Relaxed surfaces of CaIr3B2 (P6/mmm)

Miller indices refer to the conventional cell with roughly a = 5.6 Å, c = 2.9 Å. A slab's termination, or an adsorbate's site, needn't be the most stable one. Unless it was free, the lattice is the bulk crystal's, which may come from another functional.

A (10-10) slab (6 B, 3 Ca and 9 Ir atoms), relaxed in r2SCAN with the first 6 atoms held:
18
Lattice="2.9223 0 0 0 5.6067 0 0 0 27.968" pbc="T T F"
Ir 1.461 0 12.366
Ca 0 2.803 12.366
B 0 0 13.984
Ir 1.461 1.402 14.793
Ir 1.461 4.205 14.793
B 0 2.803 15.603
Ir 1.461 2.803 7.491
Ca 0 0 7.718
B 0 2.803 8.935
Ir 1.461 1.428 9.986
Ir 1.461 4.179 9.986
B 0 0 10.697
Ca 0 0 17.204
Ir 1.461 2.803 17.218
B 0 2.803 18.847
Ir 1.461 1.398 19.659
Ir 1.461 4.208 19.659
B 0 0 20.084

A (10-11) slab (20 B, 10 Ca and 30 Ir atoms), relaxed in r2SCAN:
60
Lattice="6.3225 0 0 1.3507 10.0508 0 0 0 27.5389" pbc="T T F"
Ir 4.576 2.265 7.81
B 6.389 3.129 7.982
B 4.135 8.26 8.06
Ca 3.475 5.066 8.321
Ca 7.602 9.791 8.299
Ir 3.16 0.012 8.844
Ir 1.871 2.463 8.847
Ir 6.815 5.016 8.912
Ir 5.729 7.39 8.951
B 1.427 6.929 9.357
B 3.861 1.937 9.622
Ir 3.178 7.832 9.911
Ir 5.784 2.823 10.153
B 1.376 3.802 10.396
B 5.208 8.835 10.415
Ca 1.284 0.606 11.17
Ca 5.043 5.626 11.222
Ir 4.508 0.668 11.311
Ir 3.256 3.17 11.308
Ir 2.008 5.704 11.271
Ir 7.121 8.2 11.283
B 2.725 7.592 12.05
B 5.175 2.574 12.137
Ir 4.611 8.526 12.491
Ir 0.788 3.525 12.554
B 2.673 4.492 12.923
B 6.558 9.459 12.917
Ca 2.701 1.336 13.769
Ir 5.863 1.336 13.769
Ir 4.596 3.85 13.786
Ir 3.377 6.362 13.769
Ca 6.538 6.362 13.769
Ir 2.158 8.874 13.753
B 6.518 3.264 14.622
B 4.081 8.231 14.616
Ir 2.143 4.197 15.048
Ir 5.965 9.198 14.984
B 0.227 0.099 15.401
B 4.028 5.131 15.489
Ir 0.895 2.005 16.227
Ir 3.497 9.553 16.231
Ir 5.955 4.523 16.256
Ir 4.745 7.019 16.268
Ca 1.71 7.097 16.317
Ca 4.119 2.067 16.369
B 1.545 3.888 17.124
B 5.377 8.921 17.143
Ir 7.292 9.9 17.386
Ir 3.575 4.891 17.627
B 1.542 0.735 17.917
B 5.326 5.795 18.182
Ir 1.025 5.334 18.588
Ir 6.261 7.708 18.627
Ir 3.531 0.209 18.692
Ir 2.243 2.66 18.695
Ca 5.474 2.932 19.24
Ca 3.278 7.658 19.218
B 2.618 4.463 19.479
B 6.687 9.595 19.557
Ir 0.827 0.407 19.729

A (20-21) slab (24 B, 12 Ca and 36 Ir atoms), relaxed in r2SCAN:
72
Lattice="8.0989 0 0 -3.8813 10.5202 0 0 0 26.2244" pbc="T T F"
Ca 3.694 10.276 7.506
B 2.202 3.819 8.142
B 0.231 9.016 8.136
Ir 5.048 0.428 8.613
Ir 0.303 3.011 8.56
Ir 4.149 2.97 8.625
Ir 3.12 5.698 8.616
B 4.266 7.561 8.643
Ir 2.152 8.184 8.608
Ir -1.731 8.416 8.567
B 6.216 2.276 8.671
Ca -0.112 5.929 8.898
Ca 2.041 0.762 9.327
B 4.258 4.566 9.965
B 2.284 9.795 9.976
Ir 7.223 1.161 10.327
Ir 6.269 3.783 10.296
Ir 5.269 6.448 10.292
Ir 4.29 9.058 10.332
Ir 2.22 3.791 10.398
Ir 0.26 9.076 10.391
B 0.202 3.049 10.589
B -1.761 8.328 10.595
Ca 2.134 6.742 11.219
Ca 4.185 1.568 11.291
B -1.766 5.322 11.833
B 0.172 0.064 11.867
Ir 1.226 1.947 12.195
Ir 0.237 4.564 12.178
Ir 4.325 4.583 12.181
Ir -0.75 7.198 12.17
Ir -1.696 9.829 12.189
Ir 2.363 9.84 12.181
B 2.293 3.839 12.511
B 0.341 9.084 12.502
Ca 6.361 2.351 13.14
Ca 4.351 7.577 13.084
B 2.272 0.844 13.722
B 0.32 6.089 13.714
Ir 0.25 0.089 14.043
Ir 4.31 0.099 14.036
Ir -1.712 5.345 14.043
Ir 2.376 5.365 14.046
Ir 1.387 7.981 14.029
Ir 3.364 2.731 14.054
B 4.379 4.606 14.391
B 2.441 9.864 14.357
Ca -1.571 8.361 14.933
Ca 0.479 3.187 15.006
B 4.375 1.6 15.629
B 2.411 6.879 15.635
Ir 2.353 0.852 15.834
Ir 0.394 6.137 15.827
Ir 6.423 0.87 15.892
Ir 5.443 3.48 15.933
Ir 4.443 6.145 15.928
Ir 3.49 8.768 15.897
B 0.329 0.133 16.248
B -1.644 5.362 16.259
Ca 0.572 9.167 16.898
Ca 2.725 3.999 17.326
Ir 0.461 1.744 17.616
B 6.446 2.367 17.581
Ir -0.507 4.23 17.609
Ir -1.536 6.958 17.599
B 4.496 7.652 17.554
Ir -2.435 9.5 17.612
Ir 4.345 1.512 17.658
Ir 2.311 6.918 17.665
B 2.382 0.912 18.088
B 0.411 6.109 18.082
Ca 3.137 10.172 18.719

A (11-21) slab (24 B, 12 Ca and 36 Ir atoms), relaxed in r2SCAN:
72
Lattice="6.3225 0 0 2.2705 12.4395 0 0 0 27.1579" pbc="T T F"
Ir 2.87 11.819 7.872
Ca 4.619 1.768 8.158
Ca 5.966 8.312 8.262
B 4.913 12.002 8.292
B 1.104 3.632 8.51
B 2.273 9.908 8.475
B 3.242 5.795 8.623
Ir 6.751 11.096 8.641
Ir 1.67 1.558 8.668
Ir 5.621 4.541 8.694
Ir 3.001 7.806 8.665
Ir 2.995 3.954 9.449
Ir 4.197 10.211 9.602
Ca 7.389 6.259 10.398
B 2.471 2.034 10.536
Ir 4.321 6.205 10.519
B 3.669 8.323 10.51
B 6.148 10.366 10.506
Ir 3.158 0.001 10.621
Ca 6.217 0.134 10.591
Ir 0.593 3.106 10.639
B 4.938 4.125 10.55
Ir 1.713 9.346 10.555
Ir 5.567 8.501 11.536
Ir 4.385 2.313 11.576
Ca 2.501 4.62 12.52
B 4.969 6.663 12.528
Ir 3.075 7.722 12.548
B 3.827 0.443 12.588
Ir 1.921 1.489 12.607
B 6.312 2.516 12.584
Ir 5.651 4.594 12.573
B 7.481 8.75 12.556
Ca 3.608 10.833 12.555
Ir 6.771 10.809 12.588
Ir 6.908 6.896 13.532
Ir 5.737 0.685 13.626
B 1.353 0.918 14.63
Ir 0.671 2.987 14.585
Ca 3.822 2.961 14.638
B 6.333 5.065 14.574
Ir 4.402 6.092 14.551
B 2.496 7.138 14.57
Ir 1.822 9.211 14.57
Ca 4.985 9.187 14.603
B 7.434 11.271 14.602
Ir 5.518 12.298 14.61
Ir 1.938 5.268 15.582
Ir 3.026 11.519 15.621
Ir 5.729 4.475 16.519
Ir 3.165 7.58 16.536
Ir 2.002 1.376 16.639
B 1.384 3.456 16.608
B 3.851 5.547 16.622
Ca 6.428 7.447 16.567
Ir 6.88 10.675 16.603
B 4.924 11.698 16.648
B 2.445 9.654 16.652
Ca 5.256 1.322 16.76
Ir 4.396 9.81 17.556
Ir 3.327 3.627 17.709
B 3.081 1.786 18.535
Ir 0.701 3.04 18.464
Ir 4.652 6.023 18.49
Ir 1.842 8.924 18.517
Ir 5.592 12.214 18.493
B 5.218 3.949 18.648
B 6.32 10.112 18.683
B 3.68 8.019 18.866
Ca 2.627 11.708 18.896
Ca 1.704 5.813 19
Ir 5.723 8.201 19.286

A (30-31) slab (32 B, 16 Ca and 48 Ir atoms), relaxed in r2SCAN:
96
Lattice="10.4063 0 0 -3.0207 10.7988 0 0 0 26.3468" pbc="T T F"
Ir 8.322 2.332 7.57
B 6.44 1.788 8.029
Ca 6.893 10.687 8.144
B 2.566 3.282 8.155
Ca 8.421 5.25 8.152
B 0.849 9.287 8.21
Ir 5.185 0.066 8.407
Ir 4.498 2.629 8.41
Ir 3.662 5.305 8.425
Ir 2.862 8.149 8.426
B 4.58 7.099 8.584
Ir 0.697 3.127 8.929
Ir -0.865 8.485 9.004
B 9.064 2.534 9.399
Ca 2.39 0.683 9.526
B 7.456 7.903 9.501
B 5.018 4.244 9.583
Ca 0.867 6.059 9.598
B 3.469 9.768 9.563
Ir 7.652 0.731 9.732
Ir 6.931 3.346 9.733
Ir 6.152 6.152 9.662
Ir 5.43 8.732 9.665
Ir 2.984 3.725 10.439
Ir 1.453 9.146 10.441
Ir -0.273 1.403 11.016
B 0.99 3.199 10.97
B 7.401 4.948 11.036
Ir -1.83 6.758 11.026
B -0.53 8.577 11.015
Ir -2.571 9.473 10.996
B 5.879 10.407 11.024
Ca 4.863 1.359 11.123
Ir -1.031 4.06 11.053
Ca 3.343 6.752 11.123
Ir 5.446 4.424 11.787
Ir 3.919 9.837 11.782
B 0.949 0.267 12.425
B -0.563 5.663 12.443
Ir 2.166 2.057 12.464
Ca 7.374 2.067 12.493
B 3.443 3.866 12.471
Ir 1.423 4.762 12.463
Ir 0.649 7.459 12.462
Ca 5.862 7.459 12.498
B 1.916 9.279 12.476
Ir -0.118 10.159 12.464
Ir 7.86 5.101 13.195
Ir 6.352 10.518 13.152
Ca -2.056 8.161 13.849
Ir 5.404 0.058 13.884
B 3.383 0.955 13.876
Ca -0.547 2.754 13.854
Ir 4.661 2.764 13.882
B 5.878 4.554 13.922
Ir 3.924 5.461 13.883
B 1.89 6.341 13.87
Ir 3.157 8.16 13.884
B 4.369 9.956 13.903
Ir 1.381 0.396 14.56
Ir -0.113 5.782 14.564
Ca 1.964 3.462 15.224
Ca 0.463 8.867 15.224
Ir 7.858 0.761 15.294
Ir 7.1 3.418 15.331
B 8.333 5.212 15.323
B 4.336 7.042 15.332
Ir 5.636 8.862 15.321
B 6.811 10.672 15.31
B 5.836 1.621 15.377
Ir 6.377 6.146 15.351
Ir 3.843 1.095 15.907
Ir 2.353 6.473 15.905
Ir -0.105 1.474 16.613
Ir -0.826 4.09 16.615
Ir -1.624 6.887 16.682
Ir -2.346 9.467 16.684
Ca 2.939 9.56 16.749
B 1.809 0.577 16.764
Ca 4.436 4.138 16.821
B 0.337 5.851 16.784
B 6.756 7.716 16.846
B 8.169 2.287 16.948
Ir 4.671 7.134 17.343
Ir 6.129 1.693 17.418
B -0.774 8.52 17.763
Ir 2.329 2.192 17.937
Ir 1.642 4.754 17.94
Ir 0.943 7.471 17.921
Ir 0.144 10.315 17.922
B 2.957 6.333 18.137
B 4.26 1.539 18.192
Ca 7.319 4.932 18.203
Ca 5.792 10.369 18.194
B 0.387 3.033 18.318
Ir 8.911 2.488 18.777

A (21-31) slab (28 B, 14 Ca and 42 Ir atoms), relaxed in r2SCAN:
84
Lattice="8.0989 0 0 -0.3363 12.6406 0 0 0 25.899" pbc="T T F"
Ir 0.98 2.058 7.636
B 7.611 3.359 7.729
Ca 5.428 1.381 8.029
B -0.28 10.822 8.065
Ca 5.313 7.779 8.205
Ir 2.049 4.409 8.44
Ir 6.007 4.352 8.426
Ir 5.844 10.825 8.445
Ir 1.678 10.818 8.498
B 3.786 11.448 8.629
B 3.942 5.095 8.698
Ir 2.934 0.522 9.186
Ir 2.766 6.89 9.208
B 1.789 8.816 9.216
B 2.012 2.484 9.319
Ca 8.005 0.206 9.82
Ca 7.867 6.349 9.756
Ir -0.2 9.384 9.773
Ir 3.753 9.514 9.846
Ir 3.986 3.14 9.933
Ir 0.008 3.232 9.919
B 5.827 10.036 10.297
B 6.046 3.789 10.376
Ir 4.947 5.655 10.637
Ir 4.756 11.995 10.645
B 4.062 1.213 10.846
B 3.884 7.533 10.834
Ir 6.083 1.879 11.409
Ca 1.922 5.052 11.445
Ir 1.855 8.193 11.419
Ir 5.905 8.165 11.363
Ca 1.684 11.348 11.433
Ir 2.052 1.89 11.461
B -0.162 8.801 11.846
B 0.012 2.486 11.923
Ir 6.859 10.667 12.139
Ir 7.075 4.38 12.195
B 5.986 6.266 12.443
B 5.819 12.581 12.397
Ir 0.084 0.57 12.95
Ir 4.134 0.57 12.95
Ir -0.084 6.89 12.95
Ir 3.965 6.89 12.95
Ca 3.871 10.049 12.913
Ca 4.059 3.732 12.986
B 2.112 1.199 13.502
B 1.945 7.514 13.456
Ir 0.856 9.401 13.704
Ir 1.072 3.114 13.76
B -0.18 11.294 13.977
B -0.006 4.98 14.053
Ir 5.878 11.891 14.438
Ca 6.247 2.432 14.466
Ir 2.026 5.616 14.536
Ir 6.076 5.588 14.48
Ca 6.009 8.728 14.454
Ir 1.847 11.902 14.49
B 4.047 6.248 15.065
B 3.869 12.568 15.053
Ir 3.175 1.786 15.254
Ir 2.984 8.126 15.262
B 1.884 9.991 15.523
B 2.104 3.745 15.602
Ir -0.176 10.548 15.981
Ir 3.944 10.64 15.966
Ca 0.262 0.934 16.079
Ir 4.178 4.267 16.053
Ir 0.032 4.397 16.126
Ca 0.064 7.432 16.143
B 5.919 11.297 16.58
Ir 5.333 0.619 16.713
B 6.142 4.964 16.683
Ir 5.165 6.891 16.691
B 3.989 8.685 17.201
B 4.144 2.333 17.27
Ir 6.253 2.963 17.401
Ir 2.086 2.955 17.454
Ir 1.923 9.429 17.473
Ir 5.881 9.371 17.459
Ca 2.618 6.001 17.694
B 0.112 2.958 17.834
Ca 2.503 12.4 17.87
B 0.32 10.421 18.17
Ir 6.951 11.723 18.263

A (0001) slab (20 B, 10 Ca and 30 Ir atoms), relaxed in r2SCAN:
60
Lattice="5.6067 0 0 0 9.711 0 0 0 29.6313" pbc="T T F"
Ca 0 0 7.33
B 2.803 1.769 7.754
B 2.803 7.942 7.754
Ir 2.803 0 8.822
Ir 1.341 2.333 9.034
Ir 4.265 2.333 9.034
Ir 1.341 7.378 9.034
Ir 4.265 7.378 9.034
Ir 0 4.856 9.156
Ca 2.803 4.856 9.863
Ca 0 0 10.411
B 2.803 1.632 10.393
B 0 3.288 10.441
B 0 6.423 10.441
B 2.803 8.079 10.393
Ir 2.803 0 11.875
Ir 1.399 2.419 11.922
Ir 4.207 2.419 11.922
Ir 0 4.856 11.946
Ir 1.399 7.292 11.922
Ir 4.207 7.292 11.922
Ca 2.803 4.856 13.192
B 2.803 1.617 13.345
B 2.803 8.094 13.345
Ca 0 0 13.39
B 0 3.221 13.354
B 0 6.49 13.354
Ir 2.803 0 14.821
Ir 1.402 2.428 14.816
Ir 4.205 2.428 14.816
Ir 0 4.856 14.81
Ir 1.402 7.283 14.816
Ir 4.205 7.283 14.816
Ca 2.803 4.856 16.242
B 2.803 1.634 16.277
B 0 3.238 16.286
B 0 6.473 16.286
B 2.803 8.077 16.277
Ca 0 0 16.44
Ir 2.803 0 17.685
Ir 1.404 2.436 17.709
Ir 4.203 2.436 17.709
Ir 1.404 7.275 17.709
Ir 4.203 7.275 17.709
Ir 0 4.856 17.756
B 2.803 1.567 19.19
B 0 3.223 19.238
Ca 2.803 4.856 19.22
B 0 6.488 19.238
B 2.803 8.144 19.19
Ca 0 0 19.769
Ir 2.803 0 20.475
Ir 1.462 2.523 20.597
Ir 4.145 2.523 20.597
Ir 1.462 7.188 20.597
Ir 4.145 7.188 20.597
Ir 0 4.856 20.81
B 0 3.086 21.877
B 0 6.625 21.877
Ca 2.803 4.856 22.301

A (21-30) slab (24 B, 12 Ca and 36 Ir atoms), relaxed in r2SCAN:
72
Lattice="5.8445 0 0 0 14.8338 0 0 0 26.0313" pbc="T T F"
Ir 4.384 2.107 7.697
Ca 2.932 9.712 7.786
B 0.002 6.228 8.425
B 2.923 6.21 8.527
Ir 1.44 12.341 8.469
Ir 4.4 12.348 8.469
Ir 1.461 4.715 8.575
Ir 4.39 4.778 8.554
B 2.921 3.052 8.697
B 5.842 3.051 8.706
Ir 1.446 7.452 9.273
Ir 4.403 7.46 9.297
Ca 2.929 14.803 9.463
Ca 5.829 14.831 9.502
B 2.922 11.804 9.769
B 5.843 11.759 9.787
Ir 1.463 2.579 10.206
Ir 4.38 2.581 10.338
Ir 1.442 10.122 10.278
Ir 4.407 10.128 10.277
B 0 8.589 10.53
B 2.924 8.599 10.531
Ca 0 5.294 11.203
Ca 2.923 5.305 11.216
Ir 1.464 12.689 11.246
Ir 4.38 12.689 11.252
B 0.005 2.085 11.815
B 2.915 2.084 11.816
Ir 1.468 7.994 12.058
Ir 4.378 7.992 12.065
Ir 1.463 0.514 12.154
Ir 4.38 0.506 12.177
B 0.001 13.737 12.425
B 2.921 13.734 12.431
Ir 1.459 3.168 13
Ir 4.382 3.189 13.032
Ca 0 10.6 13.044
Ca 2.923 10.592 12.987
B 2.923 7.454 13.606
B 5.843 7.457 13.6
Ir 4.385 5.843 13.878
Ir 1.458 5.852 13.854
Ir 1.455 13.199 13.966
Ir 4.39 13.197 13.973
B 2.927 4.273 14.216
B 5.838 4.273 14.216
Ca 0.001 1.053 14.815
Ca 2.922 1.063 14.828
Ir 1.457 8.502 14.779
Ir 4.386 8.503 14.785
B 0.002 12.592 15.5
B 2.923 12.602 15.502
Ir 1.457 3.776 15.693
Ir 4.385 3.778 15.825
Ir 1.484 11.063 15.754
Ir 4.364 11.069 15.753
B 2.92 9.433 16.245
B 5.844 9.387 16.262
Ca 2.907 6.36 16.529
Ca 0.007 6.388 16.569
Ir 1.481 13.731 16.734
Ir 4.368 13.739 16.758
B 2.92 3.306 17.325
B 5.843 3.306 17.334
B 0.001 0.148 17.505
Ir 1.468 1.58 17.478
Ir 4.383 1.643 17.457
B 2.924 0.129 17.606
Ir 1.477 8.843 17.562
Ir 4.362 8.85 17.563
Ca 0.01 11.479 18.246
Ir 1.461 4.25 18.334

A (10-12) slab (32 B, 16 Ca and 48 Ir atoms), relaxed in r2SCAN:
96
Lattice="5.6067 0 0 0 20.2823 0 0 0 26.2132" pbc="T T F"
Ir 1.372 1.903 7.709
Ir 4.235 1.903 7.709
Ca 2.803 4.558 7.847
B 0 6.339 7.942
Ca 2.803 14.697 8.034
B 0 16.58 7.966
Ir 2.803 19.864 8.409
B 0 3.178 8.509
Ir 2.803 9.676 8.485
B 0 13.256 8.85
Ir 1.426 7.313 8.968
Ir 4.181 7.313 8.968
Ir 1.477 17.445 9.013
Ir 4.13 17.445 9.013
B 2.803 1.558 9.123
Ca 0 10.157 9.082
B 2.803 11.585 9.094
Ca 0 20.078 9.2
Ir 0 4.987 9.535
Ir 0 15.153 9.499
B 2.803 8.569 10.132
B 2.803 18.807 10.099
Ir 1.442 12.856 10.224
Ir 4.165 12.856 10.224
Ir 1.403 2.771 10.372
Ir 4.204 2.771 10.372
B 0 7.06 10.506
B 0 17.187 10.511
Ca 2.803 5.45 10.948
Ca 2.803 15.554 11.008
Ir 2.803 0.456 11.088
Ir 2.803 10.583 11.077
B 0 14.038 11.432
B 0 3.946 11.479
Ir 1.396 8.246 11.728
Ir 4.21 8.246 11.728
Ir 1.404 18.375 11.736
Ir 4.202 18.375 11.736
B 2.803 2.427 11.937
B 2.803 12.51 11.949
Ca 0 0.825 12.299
Ca 0 10.961 12.297
Ir 0 5.92 12.386
Ir 0 16.031 12.37
B 2.803 9.426 12.866
B 2.803 19.586 12.881
Ir 1.403 3.607 13.139
Ir 4.204 3.607 13.139
Ir 1.4 13.71 13.074
Ir 4.206 13.71 13.074
B 0 7.891 13.348
B 0 18.013 13.333
Ir 2.803 1.286 13.843
Ir 2.803 11.397 13.827
Ca 2.803 6.356 13.916
Ca 2.803 16.492 13.914
B 0 4.807 14.264
B 0 14.89 14.277
Ir 1.407 9.071 14.485
Ir 4.2 9.071 14.485
Ir 1.399 19.224 14.477
Ir 4.208 19.224 14.477
B 2.803 13.371 14.735
B 2.803 3.279 14.781
Ir 0 6.734 15.137
Ir 0 16.861 15.125
Ca 0 1.763 15.206
Ca 0 11.867 15.266
B 2.803 0.13 15.702
B 2.803 10.257 15.707
Ir 1.4 14.546 15.842
Ir 4.206 14.546 15.842
Ir 1.362 4.461 15.989
Ir 4.245 4.461 15.989
B 0 8.748 16.081
B 0 18.792 16.114
Ir 2.803 2.164 16.714
Ir 2.803 12.33 16.678
Ca 2.803 17.522 17.013
B 0 5.732 17.119
Ca 2.803 7.16 17.132
B 0 15.759 17.09
Ir 1.378 10.003 17.245
Ir 4.229 10.003 17.245
Ir 1.326 20.154 17.201
Ir 4.28 20.154 17.201
B 2.803 4.061 17.363
Ir 0 7.641 17.728
B 2.803 14.139 17.704
Ir 0 17.735 17.804
B 2.803 0.737 18.247
Ca 0 2.62 18.179
B 2.803 10.978 18.271
Ca 0 12.759 18.366
Ir 1.431 15.414 18.505
Ir 4.175 15.414 18.505

A (10-10) slab (24 B, 12 Ca and 36 Ir atoms), relaxed in r2SCAN:
72
Lattice="6.3225 0 0 0.9199 10.3656 0 0 0 29.5865" pbc="T T F"
Ir 3.261 0.089 7.587
Ir 1.719 2.506 7.586
Ca 4.812 2.817 7.702
Ca 1.084 10.145 7.701
B 2.487 1.297 9
B 1.128 3.873 8.985
B 4.766 9.086 8.988
B 6.109 6.478 9.661
Ir 1.71 5.779 9.932
Ir 4.184 7.174 9.939
Ir 6.624 8.432 9.945
Ir 4.42 0.623 10.001
Ir 0.553 1.971 9.995
Ir 3.021 3.29 9.991
Ir 5.589 4.525 9.952
Ir 2.874 9.664 9.986
B 0.041 0.036 10.739
B 4.934 2.556 10.742
B 3.635 5.181 10.693
B 2.256 7.776 10.691
Ca 2.487 1.295 12.335
Ir 5.653 1.297 12.391
Ca 1.135 3.888 12.383
Ir 4.294 3.89 12.375
Ir 2.94 6.476 12.361
Ca 6.104 6.478 12.434
Ir 1.596 9.067 12.367
Ca 4.758 9.069 12.384
B 4.98 2.592 13.981
B 3.62 5.183 13.97
B 2.272 7.776 13.967
B 7.234 10.362 13.979
Ir 4.404 0.648 14.793
Ir 0.574 1.946 14.797
Ir 3.055 3.242 14.797
Ir 5.545 4.532 14.795
Ir 1.703 5.831 14.793
Ir 4.183 7.129 14.791
Ir 6.673 8.42 14.79
Ir 2.832 9.715 14.79
B 2.494 1.299 15.608
B 1.134 3.885 15.619
B 6.108 6.478 15.617
B 4.749 9.069 15.606
Ir 3.155 -0.001 17.196
Ir 1.81 2.594 17.219
Ca 4.971 2.592 17.202
Ir 0.466 5.186 17.225
Ca 3.624 5.184 17.152
Ca 2.27 7.773 17.204
Ir 5.435 7.771 17.211
Ca 6.321 0.001 17.252
B 2.445 1.26 18.848
B 4.794 9.105 18.844
B 1.149 3.885 18.896
B 6.093 6.481 18.893
Ir 4.389 0.673 19.586
Ir 0.532 1.997 19.6
Ir 3.104 3.229 19.641
Ir 5.545 4.488 19.647
Ir 4.139 7.136 19.634
Ir 6.707 8.371 19.596
Ir 2.852 9.691 19.591
Ir 1.696 5.882 19.654
B 3.619 5.183 19.926
B 4.962 2.576 20.599
B 2.278 7.788 20.601
B 7.241 10.364 20.587
Ca 2.322 1.516 21.886
Ca 4.916 8.844 21.884
Ir 5.548 1.206 22
Ir 1.687 9.156 22.001
